Relaxed surfaces of Ba3Hf2O7 (I4/mmm)

Miller indices refer to the conventional cell with roughly a = 4.2 Å, c = 21.9 Å. A slab's termination, or an adsorbate's site, needn't be the most stable one. Unless it was free, the lattice is the bulk crystal's, which may come from another functional.

A (001) slab (6 Ba, 4 Hf and 14 O atoms), relaxed in r2SCAN with the first 14 atoms held:
24
Lattice="4.1738 0 0 0 4.1738 0 0 0 35.0915" pbc="T T F"
O 0 0 12.092
Ba 2.087 2.087 12.092
Hf 0 0 14.204
O 2.087 0 14.183
O 0 2.087 14.183
Ba 2.087 2.087 16.152
O 0 0 16.284
O 2.087 2.087 18.807
Ba 0 0 18.94
O 2.087 0 20.909
O 0 2.087 20.909
Hf 2.087 2.087 20.888
Ba 0 0 22.999
O 2.087 2.087 22.999
O 0 0 7.922
Ba 2.087 2.087 8.037
Hf 0 0 9.96
O 2.087 0 9.983
O 0 2.087 9.983
O 2.087 0 25.109
O 0 2.087 25.109
Hf 2.087 2.087 25.131
Ba 0 0 27.055
O 2.087 2.087 27.169
